Relaxed structures from a DFT study of a vacancy of O next to a vacancy of O in Ga2O3 (C2/m)

They can include metastable forms and reference structures, such as a clean host or a free molecule. Learned potentials proposed many of the starting structures, and made any amorphous part.

A periodic cell (Ga68O100, charge +3, net moment 1 μB), relaxed in HSE06:
168
Lattice="-3.3507 -4.5598 -11.2842 -1.3888 -12.1593 5.641 -10.8679 6.0797 -5.6454" pbc="T T T"
Ga -13.52 -1.516 -15.259
Ga -13.493 1.513 -15.262
O -13.085 -4.559 -13.462
O -13.052 -1.521 -13.483
O -13.039 1.515 -13.488
Ga -10.17 -3.086 -12.864
Ga -10.17 -0.015 -12.933
O -9.201 -1.552 -12.614
Ga -13.46 -3.014 -12.355
Ga -13.495 -6.076 -12.326
O -9.25 -4.682 -12.318
Ga -13.396 0.001 -12.33
O -5.337 -4.557 -11.672
O -11.509 -6.028 -11.591
O -11.534 -3.101 -11.592
O -11.504 -0.034 -11.63
O -7.386 -6.065 -11.027
O -13.57 -7.562 -10.911
O -13.712 -4.568 -10.927
O -7.43 -3.101 -10.935
O -13.562 -1.555 -10.917
Ga -9.073 -5.798 -10.426
Ga -5.515 -3.069 -10.258
Ga -11.639 -10.62 -10.236
Ga -11.691 -7.584 -10.232
Ga -5.532 -6.092 -10.238
Ga -11.968 -4.536 -10.244
Ga -11.66 -1.526 -10.235
Ga -11.684 1.509 -10.227
O -9.744 -7.414 -9.891
O -3.632 -6.075 -9.905
O -9.723 -1.585 -9.875
O -9.78 1.5 -9.896
Ga -8.757 -8.988 -9.615
Ga -8.787 -0.006 -9.609
Ga -8.585 -2.973 -9.544
O -11.986 -12.137 -9.07
O -11.981 -9.085 -9.082
O -5.945 -7.579 -9.087
O -11.978 -6.024 -9.084
O -5.929 -4.58 -9.089
O -11.94 -3.072 -9.073
O -5.963 -1.576 -9.08
O -11.998 -0.026 -9.072
O -11.995 3.041 -9.078
O -8.333 -12.176 -7.867
O -8.362 -9.082 -7.819
O -8.334 -3.074 -7.776
O -8.315 0.014 -7.835
Ga -5.488 -10.628 -7.312
Ga -11.554 -9.126 -7.304
Ga -5.458 -7.588 -7.323
Ga -11.553 -6.075 -7.3
Ga -5.421 -4.561 -7.325
Ga -11.538 -3.043 -7.284
Ga -5.446 -1.536 -7.314
Ga -11.565 0.003 -7.291
Ga -11.541 3.046 -7.3
O -10.533 -7.583 -7.061
O -10.484 -4.58 -7.13
O -4.506 -12.155 -7.023
O -10.572 -10.647 -6.999
O -4.493 -9.11 -7.019
O -4.448 -6.084 -7.016
O -4.444 -3.047 -7.02
O -10.565 -1.52 -6.994
O -10.568 1.519 -7
O -10.532 4.557 -7.016
Ga -8.68 -13.69 -6.713
Ga -8.67 -10.688 -6.714
Ga -2.517 -3.04 -6.702
Ga -8.667 1.539 -6.655
Ga -8.671 -1.447 -6.65
Ga -8.747 -7.776 -6.476
Ga -8.737 -4.398 -6.437
O -6.858 -7.525 -6.078
O -6.829 -4.598 -6.064
O -6.809 -13.715 -6.016
O -6.819 -10.631 -5.998
O -12.886 -9.114 -6.009
O -12.885 -6.069 -6.022
O -6.787 -1.535 -6.001
O -6.774 1.517 -5.964
O -8.873 -6.072 -5.385
O -8.847 -12.188 -5.284
O -2.682 -4.568 -5.283
O -2.68 -1.52 -5.302
O -8.833 0.02 -5.253
O -8.854 -9.17 -5.199
O -8.845 -2.979 -5.198
O -8.802 3.038 -5.24
Ga -6.993 -12.201 -4.586
Ga -13.061 -7.605 -4.602
Ga -6.91 -6.088 -4.625
Ga -6.908 -3.016 -4.584
Ga -6.931 0.032 -4.6
Ga -6.93 3.047 -4.55
Ga -6.972 -9.168 -4.533
O -5.02 -15.215 -4.268
O -5.096 -12.203 -4.272
O -5.083 -9.102 -4.287
O -11.133 -7.601 -4.301
O -5.023 -6.089 -4.301
O -11.128 -4.543 -4.327
O -5.024 -3.049 -4.292
O -11.185 -1.495 -4.253
O -11.178 1.535 -4.251
O -5.034 0 -4.244
Ga -4.054 -13.686 -3.978
Ga -4.184 -10.655 -3.96
Ga -4.045 -7.61 -3.986
Ga -10.182 -6.073 -3.971
Ga -4.033 -4.572 -4.003
Ga -4.033 -1.522 -4.037
Ga -10.19 0.02 -3.962
Ga -10.219 -9.139 -3.907
Ga -10.222 -3.005 -3.915
O -7.31 -7.59 -3.469
O -7.274 -4.56 -3.473
O -7.291 -1.494 -3.461
O -7.295 -10.682 -3.411
O -7.22 1.491 -3.362
O -3.582 -1.538 -2.265
O -3.566 -13.677 -2.217
O -3.604 -10.648 -2.229
O -9.689 -9.115 -2.168
O -3.579 -7.615 -2.219
O -9.692 -6.059 -2.214
O -3.59 -4.577 -2.228
O -9.687 -3.006 -2.174
O -3.65 1.498 -2.22
Ga -6.835 -7.605 -1.681
Ga -6.821 -4.571 -1.68
Ga -6.931 -1.561 -1.717
Ga -6.833 -10.657 -1.633
O -5.846 -12.182 -1.367
O -5.848 -9.127 -1.4
O -5.839 -6.088 -1.401
O -11.937 -4.534 -1.391
O -5.865 -3.019 -1.364
Ga -3.924 -12.165 -1.059
Ga -3.931 -9.125 -1.06
Ga -3.931 -6.093 -1.058
Ga -3.894 -3.063 -1.103
Ga -3.803 -0.033 -1.123
Ga -10.019 -7.583 -1.023
Ga -10.036 -4.55 -1.031
O -2.025 -9.139 -0.378
O -8.149 -7.576 -0.355
O -2.05 -6.073 -0.362
O -8.149 -4.519 -0.362
O -2.026 -3.03 -0.372
O -4.091 -10.646 0.344
O -4.092 -7.6 0.341
O -4.102 -4.515 0.341
O -10.19 -6.057 0.365
Ga -2.203 -10.637 1.032
Ga -2.225 -7.586 1.049
Ga -2.219 -4.551 1.039
O -6.41 -9.087 1.364
O -6.381 -5.985 1.378
Ga -5.441 -10.62 1.625
Ga -5.437 -7.545 1.635
O -2.504 -12.157 2.197
O -2.546 -9.127 2.189
O -2.592 -6.063 2.199
Ga -2.015 -12.157 3.966
Ga -2.117 -9.128 3.97

A periodic cell (Ga68O100, charge +1, net moment 1 μB), relaxed in HSE06:
168
Lattice="-3.3507 -4.5598 -11.2842 -1.3888 -12.1593 5.641 -10.8679 6.0797 -5.6454" pbc="T T T"
Ga -13.52 1.522 -15.27
O -13.092 -4.557 -13.484
O -13.06 -1.519 -13.494
O -13.055 1.52 -13.493
Ga -10.176 0.009 -12.955
Ga -10.177 -3.039 -12.932
O -9.203 -1.515 -12.652
O -9.21 -4.554 -12.543
Ga -13.441 -3.023 -12.355
Ga -13.449 -6.084 -12.342
Ga -13.397 0.001 -12.331
O -5.371 -4.558 -11.653
O -11.528 -6.029 -11.626
O -11.532 -3.083 -11.633
O -11.509 -0.02 -11.647
O -7.433 -6.08 -10.954
O -13.561 -7.573 -10.917
O -13.661 -4.557 -10.931
O -7.439 -3.056 -10.92
O -13.557 -1.541 -10.922
Ga -5.557 -6.08 -10.261
Ga -11.868 -4.552 -10.28
Ga -11.661 -10.614 -10.248
Ga -11.645 -7.568 -10.249
Ga -5.567 -3.046 -10.236
Ga -11.646 -1.539 -10.245
Ga -11.674 1.499 -10.236
O -9.732 -7.459 -9.897
O -3.642 -6.076 -9.911
O -9.745 -1.656 -9.898
O -9.766 1.452 -9.911
Ga -8.783 -9.018 -9.622
Ga -8.775 -5.848 -9.597
Ga -8.813 -3.285 -9.606
Ga -8.794 -0.102 -9.625
O -12.008 -12.132 -9.09
O -11.994 -9.081 -9.094
O -5.923 -7.586 -9.086
O -11.973 -6.028 -9.09
O -5.906 -4.575 -9.08
O -11.976 -3.081 -9.087
O -5.903 -1.533 -9.068
O -12.005 -0.031 -9.083
O -11.994 3.028 -9.086
O -8.334 -12.171 -7.856
O -8.324 0.003 -7.852
O -8.35 -9.1 -7.831
O -8.336 -3.03 -7.813
Ga -5.46 -13.684 -7.306
Ga -5.463 -10.636 -7.309
Ga -11.566 -9.113 -7.318
Ga -5.445 -7.59 -7.324
Ga -11.561 -6.063 -7.304
Ga -5.419 -4.561 -7.317
Ga -11.56 -3.032 -7.299
Ga -5.441 -1.527 -7.297
Ga -11.57 0.003 -7.301
Ga -11.56 3.042 -7.303
O -10.539 -4.556 -7.059
O -4.479 -12.159 -7.022
O -10.579 -10.629 -7.015
O -4.478 -9.112 -7.017
O -10.559 -7.58 -7.047
O -4.443 -6.084 -7.011
O -4.444 -3.043 -7.009
O -10.58 -1.516 -7.002
O -10.576 1.519 -7.012
O -10.563 4.561 -7.025
Ga -8.682 -13.7 -6.678
Ga -8.671 -10.676 -6.704
Ga -2.528 -3.038 -6.692
Ga -8.662 -1.485 -6.698
Ga -8.667 1.523 -6.684
Ga -8.723 -7.716 -6.557
Ga -8.694 -4.434 -6.57
O -6.825 -7.555 -6.057
O -6.804 -4.599 -6.053
O -6.79 -13.684 -6.004
O -6.8 -10.628 -6.003
O -12.894 -9.118 -6.014
O -12.898 -6.074 -6.02
O -6.78 -1.525 -5.988
O -6.782 1.521 -5.995
O -8.858 -6.077 -5.373
O -8.841 -12.178 -5.283
O -2.687 -4.565 -5.277
O -2.693 -1.519 -5.282
O -8.832 0.006 -5.273
O -8.823 3.048 -5.274
O -8.847 -9.145 -5.243
O -8.831 -3.019 -5.23
Ga -6.967 -12.182 -4.589
Ga -6.955 -9.143 -4.569
Ga -13.065 -7.609 -4.601
Ga -6.917 -6.075 -4.63
Ga -6.931 -3.003 -4.56
Ga -6.943 0.018 -4.586
Ga -6.939 3.054 -4.59
O -5.035 -15.202 -4.269
O -5.06 -12.175 -4.273
O -5.057 -9.096 -4.281
O -11.14 -7.622 -4.299
O -5.02 -6.075 -4.287
O -11.146 -4.564 -4.305
O -5.028 -3.036 -4.283
O -11.172 -1.513 -4.267
O -5.034 0.013 -4.26
O -11.169 1.528 -4.264
Ga -4.048 -13.682 -3.984
Ga -4.125 -10.639 -3.967
Ga -10.209 -9.172 -3.951
Ga -4.034 -7.594 -3.985
Ga -10.177 -6.091 -3.989
Ga -4.033 -4.553 -3.981
Ga -10.201 -3.031 -3.953
Ga -4.041 -1.508 -3.989
Ga -10.183 0.007 -3.982
Ga -10.173 3.045 -3.988
O -7.299 -7.585 -3.47
O -7.283 -4.563 -3.47
O -7.282 -10.654 -3.428
O -7.277 -1.494 -3.412
O -7.275 1.53 -3.422
O -3.577 -13.674 -2.211
O -3.599 -10.638 -2.215
O -9.71 -9.123 -2.198
O -3.581 -7.601 -2.212
O -9.706 -6.071 -2.221
O -3.59 -4.552 -2.206
O -9.71 -3.031 -2.195
O -3.596 -1.515 -2.218
O -3.601 1.517 -2.209
Ga -6.835 -7.598 -1.686
Ga -6.829 -4.564 -1.685
Ga -6.831 -10.646 -1.649
Ga -6.823 -1.509 -1.638
O -5.842 -12.166 -1.365
O -5.847 -9.117 -1.395
O -5.843 -6.082 -1.397
O -11.959 -4.549 -1.386
O -5.855 -3.041 -1.385
Ga -3.933 -6.073 -1.05
Ga -3.93 -12.159 -1.049
Ga -3.935 -9.115 -1.049
Ga -10.046 -7.592 -1.047
Ga -10.053 -4.555 -1.039
Ga -3.937 -3.027 -1.041
Ga -3.911 -0.002 -1.042
O -2.037 -9.126 -0.372
O -8.163 -7.583 -0.374
O -2.046 -6.076 -0.363
O -8.156 -4.532 -0.371
O -2.032 -3.041 -0.366
O -4.093 -10.639 0.356
O -4.096 -7.596 0.352
O -10.209 -6.06 0.357
O -4.099 -4.543 0.357
Ga -2.207 -10.64 1.041
Ga -2.216 -7.592 1.046
Ga -2.214 -4.552 1.039
O -6.417 -9.093 1.359
O -6.401 -6.014 1.372
Ga -5.437 -10.619 1.657
Ga -5.441 -7.559 1.651
O -2.518 -12.164 2.196
O -2.54 -9.123 2.195
O -2.564 -6.071 2.201
Ga -2.072 -12.157 3.977

A periodic cell (Ga68O100, charge +1, net moment 1 μB), relaxed in HSE06:
168
Lattice="-3.3507 -4.5598 -11.2842 -1.3888 -12.1593 5.641 -10.8679 6.0797 -5.6454" pbc="T T T"
Ga -13.526 1.523 -15.272
O -13.049 -4.563 -13.493
O -13.052 -1.519 -13.488
O -13.049 1.528 -13.506
Ga -10.169 -2.991 -12.949
Ga -10.167 0.108 -12.942
O -9.204 -4.536 -12.659
O -9.202 -1.454 -12.663
Ga -13.449 -6.065 -12.361
Ga -13.379 -3.043 -12.328
Ga -13.376 0.011 -12.336
O -5.413 -4.574 -11.656
O -11.53 -6.127 -11.643
O -11.502 -3.057 -11.642
O -11.505 0.013 -11.647
O -13.685 -7.601 -10.937
O -7.435 -6.106 -10.928
O -13.553 -4.598 -10.917
O -7.456 -3.046 -10.933
O -13.548 -1.535 -10.922
Ga -11.909 -7.597 -10.298
Ga -11.666 1.521 -10.252
Ga -11.655 -10.604 -10.237
Ga -5.536 -6.086 -10.247
Ga -11.654 -4.592 -10.233
Ga -5.593 -3.053 -10.241
Ga -11.67 -1.54 -10.228
O -3.634 -6.081 -9.915
O -9.73 -4.64 -9.928
O -9.762 -1.554 -9.913
O -9.756 1.51 -9.907
Ga -8.727 -9.056 -9.628
Ga -8.731 -6.149 -9.622
Ga -8.786 -3.083 -9.625
Ga -8.793 -0.024 -9.615
O -11.987 -12.108 -9.084
O -11.867 -9.047 -9.101
O -5.888 -7.603 -9.075
O -11.874 -6.149 -9.097
O -5.929 -4.583 -9.076
O -11.984 -3.087 -9.08
O -5.91 -1.525 -9.082
O -12.002 -0.014 -9.083
O -12.006 3.034 -9.079
O -8.355 -12.113 -7.854
O -8.417 -9.041 -7.835
O -8.418 -6.153 -7.829
O -8.353 -3.084 -7.843
O -8.331 -0.024 -7.843
Ga -5.458 -10.632 -7.312
Ga -11.472 -8.851 -7.261
Ga -5.362 -7.602 -7.317
Ga -11.474 -6.341 -7.259
Ga -5.437 -4.563 -7.306
Ga -11.557 -3.142 -7.296
Ga -5.444 -1.526 -7.304
Ga -11.55 -0.044 -7.306
Ga -11.54 3.019 -7.309
O -4.482 -12.156 -7.028
O -10.599 -10.503 -7.009
O -4.423 -9.14 -7.014
O -4.42 -6.067 -7.018
O -10.598 -4.691 -7.002
O -4.451 -3.045 -7.018
O -10.587 -1.584 -7.01
O -10.568 1.49 -7.007
O -10.57 4.556 -7.023
Ga -8.685 -13.655 -6.709
Ga -8.71 -10.622 -6.677
Ga -8.705 -4.573 -6.668
Ga -2.521 -3.041 -6.697
Ga -8.677 -1.542 -6.692
Ga -8.657 1.509 -6.692
Ga -8.509 -7.598 -6.6
O -6.807 -13.668 -6.016
O -6.811 -10.6 -6.023
O -12.905 -9.11 -6.008
O -6.699 -7.597 -5.998
O -12.912 -6.091 -6.01
O -6.794 -4.591 -6.012
O -6.788 -1.54 -6.006
O -6.781 1.523 -6.009
O -8.85 -12.14 -5.285
O -8.83 -9.07 -5.285
O -8.823 -6.117 -5.278
O -2.69 -4.56 -5.284
O -8.84 -3.062 -5.272
O -2.72 -1.525 -5.291
O -8.824 -0.009 -5.276
O -8.816 3.059 -5.277
Ga -6.978 -12.157 -4.601
Ga -6.91 -9.129 -4.574
Ga -13.089 -7.608 -4.617
Ga -6.901 -6.062 -4.569
Ga -6.946 -3.034 -4.603
Ga -6.947 0.012 -4.59
Ga -6.934 3.067 -4.589
O -11.143 -7.606 -4.356
O -5.08 -15.223 -4.277
O -5.074 -12.138 -4.286
O -5.012 -9.122 -4.275
O -5.004 -6.076 -4.269
O -11.16 -4.565 -4.267
O -5.039 -3.042 -4.255
O -11.166 -1.511 -4.265
O -5.039 0.017 -4.28
O -11.145 1.526 -4.266
Ga -4.154 -13.681 -3.973
Ga -4.039 -10.648 -3.987
Ga -10.177 -9.124 -3.975
Ga -4.023 -7.602 -3.984
Ga -10.184 -6.087 -3.984
Ga -4.024 -4.55 -3.99
Ga -10.19 -3.037 -3.981
Ga -4.058 -1.509 -3.999
Ga -10.166 0.002 -3.983
Ga -10.153 3.044 -3.978
O -7.305 -10.633 -3.44
O -7.261 -7.594 -3.444
O -7.271 -4.547 -3.427
O -7.271 -1.522 -3.429
O -7.276 1.545 -3.44
O -3.596 -13.682 -2.232
O -3.581 -10.65 -2.219
O -9.718 -9.118 -2.206
O -3.578 -7.606 -2.21
O -9.719 -6.087 -2.213
O -3.601 -4.552 -2.206
O -9.745 -3.041 -2.201
O -3.622 -1.514 -2.214
O -3.608 1.542 -2.218
Ga -6.826 -10.645 -1.664
Ga -6.817 -7.598 -1.663
Ga -6.823 -4.546 -1.651
Ga -6.827 -1.507 -1.655
O -5.839 -12.166 -1.388
O -5.836 -9.123 -1.387
O -5.838 -6.069 -1.378
O -12.001 -4.569 -1.383
O -5.867 -3.028 -1.22
Ga -3.915 -12.164 -1.057
Ga -3.921 -9.131 -1.057
Ga -3.92 -6.088 -1.063
Ga -10.101 -4.576 -1.078
Ga -3.908 -3.034 -1.062
Ga -3.941 0.018 -1.071
Ga -10.049 -7.601 -1.038
O -2.038 -9.135 -0.365
O -8.159 -7.571 -0.365
O -2.035 -6.076 -0.367
O -8.184 -4.513 -0.364
O -2.024 -3.04 -0.369
O -4.099 -10.638 0.348
O -4.088 -7.589 0.349
O -10.21 -6.044 0.366
O -4.076 -4.537 0.354
Ga -2.206 -10.655 1.026
Ga -2.208 -7.601 1.04
Ga -2.176 -4.558 1.033
O -6.377 -6.003 1.347
O -6.413 -9.084 1.358
Ga -5.438 -10.618 1.642
Ga -5.427 -7.56 1.646
O -2.549 -12.174 2.197
O -2.555 -9.124 2.19
O -2.566 -6.064 2.197
Ga -2.106 -12.178 3.971
Ga -2.116 -9.123 3.967

A periodic cell (Ga68O100), relaxed in HSE06:
168
Lattice="-3.3507 -4.5598 -11.2842 -1.3888 -12.1593 5.641 -10.8679 6.0797 -5.6454" pbc="T T T"
Ga -13.525 1.524 -15.271
O -13.079 -4.565 -13.49
O -13.057 -1.524 -13.495
O -13.057 1.523 -13.493
Ga -10.175 0.007 -12.96
Ga -10.175 -3.038 -12.946
O -9.201 -1.514 -12.664
O -9.21 -4.552 -12.578
Ga -13.427 -6.087 -12.338
Ga -13.42 -3.037 -12.346
Ga -13.388 -0.001 -12.331
O -11.509 -0.011 -11.652
O -11.52 -6.042 -11.635
O -5.375 -4.56 -11.64
O -11.525 -3.071 -11.646
O -13.557 -7.582 -10.919
O -7.441 -6.081 -10.884
O -13.612 -4.557 -10.925
O -7.45 -3.054 -10.917
O -13.555 -1.533 -10.922
Ga -11.773 -4.552 -10.269
Ga -11.673 -10.621 -10.25
Ga -11.636 -7.57 -10.243
Ga -5.562 -6.081 -10.248
Ga -5.585 -3.042 -10.224
Ga -11.652 -1.534 -10.24
Ga -11.667 1.505 -10.235
O -9.742 -7.48 -9.892
O -3.639 -6.081 -9.91
O -9.764 -1.644 -9.912
O -9.757 1.458 -9.915
Ga -8.919 -3.351 -9.652
Ga -8.802 -9.036 -9.639
Ga -8.795 -0.11 -9.631
Ga -8.697 -5.943 -9.329
O -12.015 -12.143 -9.095
O -12.005 -9.091 -9.093
O -5.888 -7.6 -9.077
O -11.99 -6.036 -9.088
O -5.882 -4.571 -9.066
O -12.011 -3.067 -9.083
O -5.887 -1.519 -9.069
O -12.011 -0.019 -9.082
O -12.004 3.028 -9.081
O -8.338 -9.114 -7.861
O -8.345 -3.045 -7.857
O -8.33 -0.016 -7.856
O -8.339 -12.163 -7.848
Ga -5.451 -13.685 -7.301
Ga -5.447 -10.642 -7.308
Ga -11.568 -9.113 -7.315
Ga -5.419 -7.597 -7.313
Ga -11.575 -6.069 -7.303
Ga -5.405 -4.561 -7.304
Ga -11.566 -3.036 -7.301
Ga -5.435 -1.523 -7.298
Ga -11.567 0 -7.303
Ga -11.563 3.038 -7.301
O -4.463 -12.164 -7.017
O -10.583 -10.631 -7.022
O -4.456 -9.124 -7.013
O -10.583 -7.585 -7.027
O -4.427 -6.085 -7.007
O -10.57 -4.559 -7.038
O -4.437 -3.037 -7.004
O -10.585 -1.521 -7.007
O -10.576 1.516 -7.014
O -10.571 4.558 -7.02
Ga -8.68 -13.698 -6.67
Ga -8.673 -10.646 -6.699
Ga -8.675 -7.597 -6.721
Ga -8.663 -4.529 -6.695
Ga -2.527 -3.038 -6.684
Ga -8.662 -1.532 -6.717
Ga -8.664 1.508 -6.7
O -6.784 -13.679 -6.002
O -6.787 -10.633 -6.01
O -12.899 -9.12 -6.008
O -6.793 -7.567 -6.05
O -12.909 -6.077 -6.009
O -6.782 -4.591 -6.043
O -6.777 -1.53 -5.999
O -6.78 1.516 -6.009
O -8.837 -12.174 -5.283
O -8.834 -9.116 -5.296
O -8.838 -6.076 -5.341
O -2.689 -4.563 -5.272
O -8.824 -3.048 -5.273
O -2.699 -1.52 -5.267
O -8.826 -0.005 -5.281
O -8.824 3.042 -5.285
Ga -6.956 -12.17 -4.596
Ga -6.959 -9.124 -4.604
Ga -13.065 -7.608 -4.593
Ga -6.929 -6.077 -4.626
Ga -6.942 -3.024 -4.586
Ga -6.945 0.002 -4.594
Ga -6.939 3.046 -4.603
O -5.037 -15.196 -4.267
O -5.042 -12.164 -4.271
O -5.047 -9.103 -4.281
O -11.147 -7.624 -4.284
O -5.021 -6.074 -4.279
O -11.152 -4.571 -4.289
O -5.03 -3.038 -4.275
O -11.16 -1.527 -4.271
O -5.034 0.006 -4.262
O -11.156 1.518 -4.269
Ga -4.043 -13.68 -3.982
Ga -4.085 -10.634 -3.974
Ga -10.176 -9.166 -3.992
Ga -4.035 -7.595 -3.984
Ga -10.168 -6.097 -3.998
Ga -4.033 -4.553 -3.971
Ga -10.173 -3.047 -3.981
Ga -4.045 -1.514 -3.965
Ga -10.171 -0.005 -3.987
Ga -10.167 3.04 -3.99
O -7.291 -7.59 -3.465
O -7.283 -4.565 -3.462
O -7.282 -10.64 -3.442
O -7.274 -1.511 -3.419
O -7.277 1.524 -3.436
O -3.579 -13.673 -2.204
O -3.597 -10.636 -2.207
O -9.713 -9.131 -2.217
O -3.584 -7.599 -2.208
O -9.71 -6.079 -2.221
O -3.591 -4.547 -2.195
O -9.709 -3.039 -2.206
O -3.609 -1.512 -2.186
O -3.6 1.512 -2.199
Ga -6.83 -10.641 -1.666
Ga -6.832 -7.599 -1.685
Ga -6.828 -4.565 -1.684
Ga -6.814 -1.516 -1.64
O -5.841 -12.159 -1.367
O -5.844 -9.118 -1.388
O -5.841 -6.084 -1.392
O -11.961 -4.556 -1.38
O -5.851 -3.048 -1.376
Ga -10.049 -7.603 -1.061
Ga -3.933 -12.157 -1.04
Ga -3.934 -9.115 -1.043
Ga -3.93 -6.071 -1.048
Ga -10.051 -4.559 -1.046
Ga -3.945 -3.02 -1.004
Ga -3.932 -0.001 -0.994
O -2.042 -9.124 -0.365
O -8.166 -7.593 -0.38
O -2.042 -6.08 -0.362
O -8.158 -4.543 -0.373
O -2.031 -3.046 -0.359
O -4.095 -10.638 0.366
O -4.095 -7.595 0.359
O -10.214 -6.067 0.355
O -4.094 -4.552 0.362
Ga -2.206 -7.6 1.046
Ga -2.204 -4.559 1.044
Ga -2.205 -10.643 1.05
O -6.418 -9.102 1.361
O -6.413 -6.035 1.361
Ga -5.437 -10.627 1.67
Ga -5.44 -7.568 1.66
O -2.529 -12.166 2.206
O -2.541 -9.124 2.203
O -2.543 -6.081 2.201
Ga -2.082 -12.159 3.986
